Relaxed structures from a DFT study of one Pt atom on free-standing pristine monolayer 1T-TiS2

They can include metastable forms and reference structures, such as a clean host or a free molecule. Learned potentials proposed many of the starting structures, and made any amorphous part.

A slab (PtS32Ti16), relaxed in r2SCAN+rVV10:
49
Lattice="13.645 0 0 -6.8225 11.8169 0 0 0 17" pbc="T T F"
S 4.248 2.455 6.747
S 7.686 2.451 6.747
S 5.97 5.434 6.746
S 0.804 2.441 6.841
S 11.132 2.446 6.843
S -0.852 5.417 6.801
S 2.536 5.425 6.772
S 9.399 5.424 6.772
S -2.564 8.368 6.8
S 0.856 8.375 6.801
S 4.254 8.42 6.841
S 7.681 8.422 6.841
S -4.302 11.298 6.839
S -0.855 11.299 6.77
S 2.6 11.299 6.84
S 5.968 11.321 6.939
Ti 5.966 7.359 8.145
Ti 2.564 1.478 8.156
Ti 5.972 1.484 8.156
Ti 9.358 1.474 8.155
Ti 4.251 4.422 8.158
Ti 7.68 4.441 8.158
Ti 11.062 4.434 8.208
Ti 0.866 4.454 8.205
Ti -4.26 7.381 8.206
Ti -0.86 7.379 8.185
Ti 2.564 7.379 8.207
Ti 0.829 10.338 8.203
Ti -2.544 10.358 8.204
Ti -0.85 1.515 8.333
Ti -5.957 10.326 8.344
Ti 4.244 10.338 8.345
S 4.301 0.499 9.58
S 7.633 0.505 9.579
S 5.966 3.445 9.552
S 2.587 3.481 9.581
S 9.352 3.482 9.582
S -2.557 6.405 9.612
S 0.848 6.399 9.612
S 4.255 6.365 9.576
S 7.681 6.362 9.578
S -0.851 9.358 9.611
S -0.856 3.484 9.66
S -4.229 9.332 9.658
S 2.52 9.331 9.659
S 1.063 0.611 9.765
S 10.872 0.606 9.764
S 5.977 9.127 9.758
Pt 5.969 11.337 10.254

A slab (PtS32Ti16), relaxed in r2SCAN+rVV10:
49
Lattice="13.645 0 0 -6.8225 11.8169 0 0 0 17" pbc="T T F"
S 10.984 2.559 6.793
S 6.025 11.171 6.819
S 7.637 2.47 6.894
S 5.942 5.405 6.927
S 9.365 5.426 6.906
S 0.858 8.326 6.901
S 4.259 8.334 6.904
S -2.536 8.383 6.898
S 7.684 8.354 6.93
S -0.877 11.333 6.903
S 2.526 11.295 6.87
S 4.175 2.422 7.032
S 0.914 2.487 7.009
S -0.803 5.336 7.039
S 2.497 5.347 7.024
S -4.31 11.405 7.07
Ti 12.601 1.367 7.816
Ti 5.884 1.497 8.329
Ti 9.311 1.49 8.292
Ti 4.205 4.398 8.342
Ti 7.617 4.405 8.333
Ti -2.638 4.57 8.333
Ti 2.529 7.304 8.322
Ti -0.814 7.406 8.309
Ti 9.363 7.397 8.285
Ti -2.5 10.324 8.313
Ti 4.237 10.251 8.313
Ti 0.887 10.368 8.283
Ti 5.929 7.319 8.352
Ti 7.735 10.232 8.379
Ti 2.424 1.416 8.686
Ti 0.746 4.299 8.655
S 11.145 0.532 9.56
S 7.712 0.467 9.708
S 9.354 3.423 9.704
S 7.664 6.387 9.719
S -2.593 6.459 9.731
S -4.198 9.254 9.746
S 5.934 9.342 9.727
S -0.842 9.35 9.724
S 2.557 9.381 9.714
S 4.379 0.439 9.815
S 5.988 3.429 9.758
S 4.26 6.407 9.764
S 0.86 6.502 9.801
Pt -0.027 1.884 9.95
S 2.663 3.509 9.93
S -1.019 3.914 10.137
S 1.256 0.045 10.207

A slab (PtS32Ti16), relaxed in r2SCAN+rVV10:
49
Lattice="13.645 0 0 -6.8225 11.8169 0 0 0 17" pbc="T T F"
S 7.673 8.207 6.726
S 7.669 2.405 6.944
S 9.372 5.347 6.874
S -0.841 5.392 6.88
S 2.544 5.38 6.89
S 5.96 5.353 6.884
S -2.549 8.37 6.865
S 0.859 8.389 6.86
S 4.254 8.362 6.873
S -0.878 11.333 6.934
S 2.576 11.343 6.931
S 4.209 2.413 7.018
S 11.137 2.426 7
S -4.263 11.407 6.977
S 5.962 11.398 6.962
S 0.856 2.386 7.087
Ti 7.671 10.148 7.906
Ti -4.224 7.319 8.248
Ti 4.257 4.355 8.318
Ti 7.681 4.429 8.308
Ti 11.075 4.372 8.304
Ti 0.863 4.487 8.309
Ti 5.911 7.291 8.266
Ti -0.871 7.358 8.253
Ti 2.563 7.388 8.263
Ti -2.537 10.321 8.342
Ti 0.849 10.303 8.282
Ti 4.269 10.329 8.337
Ti 9.349 1.449 8.376
Ti 5.98 1.472 8.382
Ti -0.848 1.536 8.55
Ti 2.519 1.482 8.593
S 5.968 3.448 9.748
S 9.372 3.458 9.739
S -2.55 6.424 9.678
S 0.845 6.427 9.695
S 4.256 6.422 9.692
S 7.673 6.385 9.671
S -4.233 9.232 9.686
S -0.832 9.324 9.704
S 2.535 9.318 9.703
S 5.941 9.261 9.686
S 4.293 0.435 9.813
S 11.063 0.438 9.797
S 7.68 0.467 9.764
S -0.904 3.593 9.792
S 2.585 3.594 9.805
S 0.831 1.128 10.274
Pt -5.945 10.74 10.255

A slab (PtS32Ti16), relaxed in r2SCAN+rVV10:
49
Lattice="13.645 0 0 -6.8225 11.8169 0 0 0 17" pbc="T T F"
S 0.849 2.462 6.071
S 4.3 2.487 6.093
S 7.67 2.459 6.119
S 11.055 2.488 6.092
S -0.855 5.424 6.1
S 2.559 5.413 6.1
S 5.975 5.421 6.117
S 9.373 5.409 6.116
S 7.677 8.34 6.09
S -2.563 8.36 6.1
S 0.855 8.378 6.095
S 4.261 8.36 6.1
S -4.259 11.324 6.075
S -0.854 11.325 6.102
S 2.557 11.335 6.101
S 5.962 11.317 6.078
Ti 2.579 1.484 7.424
Ti 12.767 1.515 7.43
Ti 7.666 10.282 7.44
Ti 5.985 1.491 7.529
Ti 9.36 1.453 7.522
Ti 4.247 4.422 7.523
Ti 11.075 4.42 7.525
Ti 0.86 4.457 7.512
Ti 7.683 4.452 7.53
Ti -4.245 7.4 7.518
Ti -0.867 7.369 7.496
Ti 2.569 7.408 7.497
Ti 5.948 7.364 7.522
Ti 0.84 10.321 7.497
Ti -2.548 10.362 7.512
Ti 4.274 10.361 7.512
S 0.859 0.51 8.854
S 4.238 0.489 8.9
S 7.677 0.49 8.928
S 11.102 0.489 8.9
S -0.849 3.427 8.898
S 2.549 3.438 8.899
S 5.96 3.442 8.93
S 9.386 3.452 8.929
S -2.551 6.414 8.924
S 0.847 6.397 8.909
S 4.257 6.413 8.925
S 7.67 6.401 8.928
S -4.278 9.367 8.899
S -0.852 9.362 8.909
S 2.553 9.351 8.909
S 5.98 9.377 8.899
Pt 0.834 0.465 10.929

A slab (PtS32Ti16), relaxed in r2SCAN+rVV10:
49
Lattice="13.645 0 0 -6.8225 11.8169 0 0 0 17" pbc="T T F"
S 10.989 2.576 6.817
S 6.022 11.186 6.821
S 7.646 2.478 6.91
S 5.951 5.408 6.937
S 9.374 5.435 6.926
S 0.859 8.34 6.914
S 4.26 8.34 6.911
S -2.529 8.39 6.908
S 7.685 8.358 6.928
S -0.873 11.347 6.913
S 2.53 11.307 6.883
S 4.181 2.438 7.038
S 0.916 2.501 7.02
S 2.496 5.359 7.038
S -0.797 5.34 7.065
S -4.3 11.413 7.064
Ti 12.608 1.375 7.829
Ti 5.892 1.503 8.335
Ti 9.31 1.505 8.315
Ti 2.538 7.308 8.337
Ti -4.264 7.392 8.291
Ti -0.815 7.434 8.322
Ti 4.239 10.268 8.316
Ti -2.507 10.353 8.321
Ti 0.895 10.372 8.297
Ti 4.21 4.403 8.351
Ti 7.613 4.426 8.352
Ti -2.626 4.567 8.364
Ti 5.931 7.34 8.356
Ti -5.898 10.224 8.365
Ti 2.414 1.439 8.682
Ti 0.743 4.326 8.681
S 11.153 0.536 9.572
S 7.709 0.479 9.722
S 9.359 3.429 9.725
S 7.668 6.399 9.728
S -2.599 6.487 9.748
S -4.206 9.279 9.747
S 5.944 9.348 9.726
S -0.84 9.364 9.735
S 2.563 9.396 9.725
S 4.374 0.449 9.817
S 5.988 3.44 9.771
S 4.265 6.421 9.772
S 0.868 6.519 9.819
S 2.672 3.514 9.941
Pt -0.046 1.938 9.962
S 1.226 0.081 10.183
S -1.023 3.967 10.179

A slab (PtS32Ti16), relaxed in r2SCAN+rVV10:
49
Lattice="13.645 0 0 -6.8225 11.8169 0 0 0 17" pbc="T T F"
S -3.839 11.787 6.778
S 7.515 7.929 6.897
S -2.457 8.297 7.078
Pt -5.123 9.956 7.057
S 9.385 5.315 7.212
S -0.857 5.408 7.243
S -0.732 11.371 7.186
S 11.083 2.44 7.29
S 0.814 2.468 7.271
S 7.687 2.462 7.282
S 4.337 2.568 7.255
S 2.547 5.425 7.286
S 5.943 5.368 7.282
S 0.874 8.384 7.251
S 4.235 8.381 7.309
S 2.6 11.345 7.299
S 6.024 11.276 7.446
Ti -2.68 10.406 8.311
Ti 9.281 7.525 8.367
Ti 2.609 1.567 8.611
Ti 9.407 1.444 8.721
Ti 6.033 1.502 8.692
Ti -0.878 1.573 8.686
Ti 4.238 4.407 8.718
Ti 7.717 4.426 8.701
Ti -2.59 4.503 8.689
Ti 0.82 4.506 8.651
Ti 5.881 7.241 8.69
Ti -0.914 7.409 8.666
Ti 2.508 7.421 8.682
Ti 0.763 10.311 8.676
Ti 4.198 10.337 8.72
Ti 7.482 10.443 9.189
S 4.214 0.406 9.925
S -2.616 6.467 9.988
S 7.724 6.468 9.982
S -4.202 9.327 10.001
S -0.943 9.394 9.973
S 7.65 0.483 10.101
S 11.053 0.515 10.134
S 5.987 3.427 10.108
S -0.86 3.473 10.101
S 2.567 3.456 10.07
S 9.389 3.485 10.106
S 0.82 6.4 10.081
S 4.243 6.387 10.111
S 2.515 9.342 10.116
S 0.912 0.645 10.18
S 5.867 9.258 10.222
